Relaxed structures: Pcca BiGaO3(001) on Fm-3m LuN(100)

2 cells of BiGaO3(001) on 5 of LuN(100), with [110] along [01-3]; the film is strained by +2.5% and −2.6% in the plane and −0.3% along its normal. The learned potential PET-MAD placed the film on the substrate, for up to three pairs of terminations. DFT then relaxed up to 6 Å on each side of the interface, with the rest of the substrate held and the rest of the film rigid, and the same atoms of each slab alone.

The interface (16 Bi, 16 Ga, 50 Lu, 50 N and 48 O atoms), relaxed in r2SCAN+rVV10:
180
Lattice="3.3346 6.6692 0 -6.6692 3.3346 0 0 0 56" pbc="T T F"
N 0.001 0.001 6.658
Lu -1.666 1.668 6.658
N -3.334 3.335 6.658
N 0.001 3.335 6.658
Lu -5.001 5.002 6.658
Lu -1.666 5.002 6.658
Lu 1.668 5.002 6.658
N -3.334 6.67 6.658
N 0.001 6.67 6.658
Lu -1.666 8.337 6.658
N -1.667 1.67 8.939
N -5.002 5.004 8.939
N -1.668 5.004 8.939
N 1.667 5.004 8.939
N -1.667 8.339 8.939
Lu -6.668 3.334 8.959
Lu -3.333 3.334 8.959
Lu 0.002 3.334 8.959
Lu -3.333 6.668 8.959
Lu 0.001 6.668 8.959
N 0 0 11.299
Lu -1.667 1.667 11.299
N -3.335 3.335 11.299
N 0 3.335 11.299
Lu -5.002 5.002 11.299
Lu -1.667 5.002 11.299
Lu 1.667 5.002 11.299
N -3.335 6.669 11.299
N 0 6.669 11.299
Lu -1.667 8.336 11.299
Lu 0 0 13.657
N -1.667 1.667 13.657
Lu -3.335 3.335 13.657
Lu 0 3.335 13.657
N -5.002 5.002 13.657
N -1.667 5.002 13.657
N 1.667 5.002 13.657
Lu -3.335 6.669 13.657
Lu 0 6.669 13.657
N -1.667 8.336 13.657
N 0 0 16.015
Lu -1.667 1.667 16.015
N -3.335 3.335 16.015
N 0 3.335 16.015
Lu -5.002 5.002 16.015
Lu -1.667 5.002 16.015
Lu 1.667 5.002 16.015
N -3.335 6.669 16.015
N 0 6.669 16.015
Lu -1.667 8.336 16.015
Lu 0 0 18.373
N -1.667 1.667 18.373
Lu -3.335 3.335 18.373
Lu 0 3.335 18.373
N -5.002 5.002 18.373
N -1.667 5.002 18.373
N 1.667 5.002 18.373
Lu -3.335 6.669 18.373
Lu 0 6.669 18.373
N -1.667 8.336 18.373
N 0 0 20.731
Lu -1.667 1.667 20.731
N -3.335 3.335 20.731
N 0 3.335 20.731
Lu -5.002 5.002 20.731
Lu -1.667 5.002 20.731
Lu 1.667 5.002 20.731
N -3.335 6.669 20.731
N 0 6.669 20.731
Lu -1.667 8.336 20.731
Lu 0 0 23.089
N -1.667 1.667 23.089
Lu -3.335 3.335 23.089
Lu 0 3.335 23.089
N -5.002 5.002 23.089
N -1.667 5.002 23.089
N 1.667 5.002 23.089
Lu -3.335 6.669 23.089
Lu 0 6.669 23.089
N -1.667 8.336 23.089
Lu -1.696 1.669 25.438
N -3.326 3.314 25.427
Lu -5.006 4.986 25.435
Lu -1.676 4.986 25.442
Lu 1.658 5.02 25.428
N -3.329 6.658 25.425
N 0.018 6.685 25.435
N -0.019 0.012 25.48
N -0.023 3.313 25.467
Lu -1.635 8.33 25.45
N 1.7 4.94 27.645
Lu 0.057 3.346 27.737
N -5.034 5.013 27.686
N -1.669 5.004 27.693
Lu -3.346 6.679 27.671
N -1.704 8.325 27.724
Lu -3.317 9.948 27.75
Lu -3.376 3.41 27.875
Lu -0.058 6.593 27.853
N -1.671 1.674 28.023
O 0.502 6.339 29.932
O -3.346 3.508 30.026
Bi -1.98 1.623 30.367
Bi -3.209 6.17 31.2
Ga -4.662 3.249 31.269
Ga 0.355 5.177 31.321
O 0.979 3.458 31.414
O -6.339 3.915 31.429
O -0.851 8.196 31.625
O -1.367 5.44 32.031
O -3.874 4.564 32.501
O 1.141 6.192 32.685
O -1.637 2.461 32.93
O -3.151 7.365 32.989
Bi 0.419 2.045 33.062
Bi -0.846 7.144 33.453
Ga -2.615 3.788 33.688
Ga 2.336 5.28 33.737
O -3.78 2.718 34.709
O -3.372 9.853 34.701
O 1.224 4.22 34.772
O -1.729 4.952 34.789
Ga -5.24 2.93 35.847
Ga -0.239 4.598 35.847
Bi -1.907 1.264 36.068
Bi -3.574 6.266 36.068
O -0.558 2.991 36.711
O -4.928 4.541 36.705
O 0.074 6.208 36.705
O -2.225 7.993 36.711
O -3.06 2.158 37.704
O -2.423 5.373 37.71
O 2.579 7.041 37.71
O -4.727 7.16 37.704
Bi 0.594 2.097 38.349
Bi -1.073 7.099 38.349
Ga -2.741 3.764 38.57
Ga 2.261 5.431 38.57
O -1.255 3.478 39.667
O -4.23 4.043 39.665
O 0.771 5.711 39.665
O -2.923 8.48 39.667
Ga -5.245 2.929 40.768
Ga -0.243 4.597 40.768
Bi -1.912 1.258 40.996
Bi -3.579 6.26 40.996
O 0.205 0.681 41.637
O 0.977 3.51 41.638
O -1.462 5.683 41.637
O -0.691 8.512 41.638
O -1.524 2.675 42.625
O -3.966 4.845 42.624
O 1.036 6.512 42.624
O -3.192 7.677 42.625
Bi 0.588 2.098 43.27
Bi -1.08 7.1 43.27
Ga -2.743 3.762 43.494
Ga 2.259 5.429 43.494
O -3.764 2.611 44.557
O 1.238 4.279 44.557
O -1.757 4.852 44.632
O 3.245 6.519 44.632
Ga -5.175 3.082 45.65
Ga -0.173 4.749 45.65
Bi -1.925 1.33 45.968
Bi -3.592 6.332 45.968
O -5.072 4.802 46.291
O -0.07 6.469 46.291
O -0.661 3.334 46.772
O -2.329 8.336 46.772
O -3.172 2.471 47.452
O 1.83 4.138 47.452
O -0.877 0.61 47.753
O -2.545 5.612 47.753
Ga -2.087 3.861 48.038
Ga -3.754 8.862 48.038
Bi 0.572 2.433 48.414
Bi -1.096 7.435 48.414
O -0.957 3.485 49.396
O -2.624 8.486 49.396

The strained slab of Pcca BiGaO3(001) alone (16 Bi, 16 Ga and 48 O atoms), relaxed in r2SCAN+rVV10:
80
Lattice="3.3346 6.6692 0 -6.6692 3.3346 0 0 0 33.6" pbc="T T F"
O -4.022 4.222 7.089
O 0.98 5.89 7.089
Bi -1.783 0.988 8.067
Bi -3.451 5.99 8.066
Ga -4.714 3.253 8.444
Ga 0.288 4.92 8.444
O 0.978 3.245 8.729
O -0.689 8.247 8.729
O -6.421 3.714 9.012
O -1.42 5.381 9.011
O -3.895 4.527 9.711
O 1.106 6.194 9.712
O -1.536 2.377 10.173
O -3.204 7.379 10.172
Bi 0.559 2.034 10.507
Bi -1.108 7.036 10.506
Ga -2.656 3.679 10.827
Ga 2.345 5.347 10.827
O -3.86 2.645 11.835
O 1.142 4.312 11.835
O -1.801 4.897 11.913
O 3.2 6.564 11.913
Ga -5.296 2.926 12.979
Ga -0.294 4.593 12.979
Bi -1.963 1.26 13.2
Bi -3.63 6.262 13.2
O -0.614 2.987 13.843
O -4.983 4.537 13.837
O 0.018 6.205 13.837
O -2.281 7.989 13.843
O -3.116 2.154 14.836
O 1.886 3.821 14.836
O -2.479 5.37 14.842
O 2.523 7.037 14.842
Bi 0.538 2.093 15.481
Bi -1.129 7.095 15.481
Ga -2.796 3.76 15.702
Ga 2.206 5.427 15.702
O -1.311 3.474 16.799
O -4.286 4.039 16.797
O 0.716 5.707 16.797
O -2.978 8.476 16.799
Ga -5.301 2.925 17.9
Ga -0.299 4.593 17.9
Bi -1.968 1.254 18.128
Bi -3.635 6.256 18.128
O 0.149 0.677 18.769
O 0.921 3.506 18.77
O -1.518 5.679 18.769
O -0.746 8.508 18.77
O -1.58 2.671 19.757
O -4.022 4.841 19.756
O 0.98 6.508 19.756
O -3.247 7.673 19.757
Bi 0.532 2.094 20.402
Bi -1.136 7.096 20.402
Ga -2.799 3.758 20.626
Ga 2.203 5.426 20.626
O -3.82 2.607 21.689
O 1.182 4.275 21.689
O -1.813 4.848 21.764
O 3.189 6.515 21.764
Ga -5.231 3.078 22.782
Ga -0.229 4.745 22.782
Bi -1.981 1.326 23.1
Bi -3.648 6.328 23.1
O -5.127 4.798 23.422
O -0.125 6.465 23.422
O -0.717 3.33 23.904
O -2.384 8.332 23.904
O -3.228 2.467 24.584
O 1.774 4.134 24.584
O -0.933 0.606 24.885
O -2.6 5.608 24.885
Ga -2.143 3.857 25.17
Ga -3.81 8.858 25.17
Bi 0.516 2.429 25.546
Bi -1.152 7.431 25.546
O -1.013 3.481 26.528
O -2.68 8.482 26.528
